Relaxed structures from a DFT study of these cases:
- an inhibitor layer of (3-aminopropyl)triethoxysilane (bound by APTES + H* → SiC7H18NO2* + C2H6O) on amorphous SiO2 with 4.1 OH per nm²
- a full inhibitor layer of (3-aminopropyl)triethoxysilane (bound by APTES + H* → SiC7H18NO2* + C2H6O) on amorphous SiO2 with 4.1 OH per nm²

They can include metastable forms and reference structures, such as a clean host or a free molecule. Learned potentials proposed many of the starting structures, and made any amorphous part.

A slab (H12O60Si29), relaxed in r2SCAN+rVV10 with the first 34 atoms held:
101
Lattice="12.0481 0 0 -0.1842 12.0409 0 0 0 30" pbc="T T F"
H 6.495 8.504 6
H 1.397 2.37 6.221
H 5.891 4.253 6.189
H 11.44 11.547 6.235
O 0.269 11.591 6.618
O 0.771 2.226 6.933
O 8.161 3.645 7.092
H 10.633 4.226 7.212
Si 6.606 3.958 7.436
Si 6.571 8.685 7.449
Si 0.771 0.764 7.654
O 7.192 10.182 7.744
H 2.94 4.14 7.884
Si 9.444 3.98 8.027
O 5.941 2.668 8.148
O 7.549 7.546 8.092
O 5.076 8.57 8.086
O 2.237 0.405 8.21
O 6.488 5.182 8.481
O 9.145 0.083 8.704
O 11.695 0.874 8.784
O 9.067 5.368 8.81
O 3.884 10.753 8.875
O 9.703 2.679 8.951
Si 7.654 6.183 8.968
Si 7.948 10.878 9.001
Si 3.326 0.06 9.346
Si 10.2 1.178 9.301
Si 4.285 9.267 9.312
O 8.806 9.659 9.647
O 2.968 8.441 9.835
O 6.863 11.426 10.101
O 5.329 9.28 10.562
O 2.308 11.819 10.685
Si 3.013 4.295 9.331
O 3.01 5.891 9.459
O 4.471 1.164 9.66
Si 5.366 2.515 9.67
O 4.383 3.746 9.988
O 1.804 3.597 10.161
O 7.32 6.421 10.536
Si 2.853 7.02 10.571
O 6.531 2.625 10.808
O 10.348 1.088 10.903
Si 9.202 9.472 11.212
O 1.41 6.787 11.281
O 10.692 9.988 11.487
O 11.73 3.264 11.564
O 4.138 7.027 11.574
Si 1.297 3.308 11.675
O 9.002 7.959 11.714
Si 7.109 11.487 11.705
O 9.045 3.175 11.782
Si 10.451 2.35 11.924
Si 4.961 8.402 11.911
O 7.956 0.862 12.045
Si 7.608 2.436 12.011
Si 7.655 7.085 11.964
Si 2.016 0.282 12.143
O 8.189 10.365 12.1
O 1.956 1.916 12.221
O 0.339 11.784 12.37
O 6.408 8.002 12.49
O 1.683 4.571 12.654
Si 1.177 6.123 12.746
O 5.866 11.308 12.725
O 3.961 9.254 12.846
Si 11.435 10.569 12.799
O 7.936 6.05 13.167
O 11.711 6.151 13.348
O 0.241 9.31 13.347
O 2.771 11.623 13.268
O 10.718 1.807 13.413
O 7.13 2.768 13.522
O 1.965 7.168 13.723
O 10.37 11.211 13.862
Si 3.373 10.276 13.957
Si 1.177 8.458 14.365
Si 5.955 11.275 14.377
Si 10.292 0.668 14.479
H 8.029 10.433 14.543
Si 8.232 6.459 14.725
O 8.741 0.944 14.822
Si 11.195 6.62 14.836
O 9.698 7.182 14.753
O 6.219 0.733 14.935
Si 7.376 1.855 14.87
O 2.286 9.499 14.884
O 7.136 10.267 14.868
O 4.579 10.668 14.937
H 7.024 8.335 15.137
O 7.105 7.397 15.367
O 0.149 7.77 15.421
O 8.345 5.105 15.622
O 11.214 0.755 15.805
O 11.129 5.338 15.849
H 9.242 4.941 15.951
H 7.526 3.702 16.063
H 11.935 4.873 16.08
O 7.312 2.756 16.185
H 10.897 1.264 16.552

A slab (C7H29NO62Si30), relaxed in r2SCAN+rVV10 with the first 34 atoms held:
129
Lattice="12.0481 0 0 -0.1842 12.0409 0 0 0 30" pbc="T T F"
H 6.495 8.504 6
H 1.397 2.37 6.221
H 5.891 4.253 6.189
H 11.44 11.547 6.235
O 0.269 11.591 6.618
O 0.771 2.226 6.933
O 8.161 3.645 7.092
H 10.633 4.226 7.212
Si 6.606 3.958 7.436
Si 6.571 8.685 7.449
Si 0.771 0.764 7.654
O 7.192 10.182 7.744
H 2.94 4.14 7.884
Si 9.444 3.98 8.027
O 5.941 2.668 8.148
O 7.549 7.546 8.092
O 5.076 8.57 8.086
O 2.237 0.405 8.21
O 6.488 5.182 8.481
O 9.145 0.083 8.704
O 11.695 0.874 8.784
O 9.067 5.368 8.81
O 3.884 10.753 8.875
O 9.703 2.679 8.951
Si 7.654 6.183 8.968
Si 7.948 10.878 9.001
Si 3.326 0.06 9.346
Si 10.2 1.178 9.301
Si 4.285 9.267 9.312
O 8.806 9.659 9.647
O 2.968 8.441 9.835
O 6.863 11.426 10.101
O 5.329 9.28 10.562
O 2.308 11.819 10.685
Si 3.019 4.295 9.328
O 3.02 5.89 9.461
O 4.47 1.163 9.659
Si 5.366 2.512 9.668
O 4.384 3.744 9.991
O 1.805 3.59 10.141
O 7.3 6.451 10.515
Si 2.852 7.021 10.57
O 6.527 2.612 10.808
O 10.337 1.098 10.904
Si 9.18 9.47 11.219
O 1.397 6.799 11.254
O 11.715 3.282 11.522
O 10.656 10.018 11.502
Si 1.281 3.316 11.65
O 4.13 7.028 11.582
O 8.998 7.959 11.727
Si 7.089 11.493 11.707
O 9.026 3.175 11.789
Si 10.442 2.371 11.911
Si 4.972 8.393 11.918
Si 7.593 2.432 12.023
Si 7.664 7.059 11.958
Si 1.996 0.286 12.135
O 7.953 0.857 12.063
O 8.143 10.341 12.109
O 1.938 1.926 12.217
O 0.311 11.811 12.35
O 6.409 7.949 12.515
O 1.663 4.588 12.62
Si 1.138 6.139 12.716
O 5.834 11.324 12.712
Si 11.406 10.604 12.805
O 3.981 9.251 12.861
O 8.001 5.912 13.027
O 11.674 6.179 13.298
O 2.732 11.611 13.265
O 10.745 1.852 13.403
O 0.219 9.353 13.354
O 7.078 2.77 13.52
O 1.927 7.179 13.702
O 10.348 11.255 13.874
Si 3.356 10.269 13.956
H 7.809 10.088 14.204
H 4.498 5.274 14.405
Si 1.133 8.46 14.358
Si 5.936 11.294 14.367
Si 10.286 0.729 14.463
H 2.455 3.517 14.589
Si 8.376 5.965 14.611
O 8.757 1.045 14.841
O 9.654 6.962 14.819
O 6.2 0.749 14.936
Si 7.351 1.879 14.882
Si 11.215 6.524 14.855
O 2.263 9.489 14.879
O 7.154 10.357 14.856
O 4.542 10.716 14.938
O 8.845 4.491 15.126
H 5.096 3.969 15.406
C 4.616 4.953 15.447
O 7.084 6.505 15.388
O 0.087 7.777 15.394
H 9.763 4.502 15.48
O 11.27 0.948 15.748
C 2.526 3.551 15.676
O 11.342 5.221 15.782
H 0.698 2.615 15.942
H 0.123 4.581 15.898
H 2.623 5.699 15.85
H 3.121 2.683 15.988
C 3.232 4.827 16.106
O 7.161 2.731 16.229
N 1.153 3.483 16.219
H 7.683 3.548 16.252
Si 5.805 6.082 16.315
H 11.24 0.287 16.442
O 4.969 7.411 16.732
H 6.119 9.12 16.786
H 1.193 3.465 17.235
H 3.312 4.83 17.2
H 3.727 9.658 17.315
C 5.529 8.505 17.47
O 6.529 5.359 17.595
H 5.228 3.813 18.048
C 4.407 9.302 18.09
H 6.202 8.117 18.244
C 5.877 4.535 18.557
H 4.809 10.167 18.621
H 3.843 8.691 18.797
H 6.66 3.957 19.053
H 4.319 5.942 19.078
C 5.102 5.357 19.566
H 5.768 6.05 20.083
H 4.636 4.707 20.31
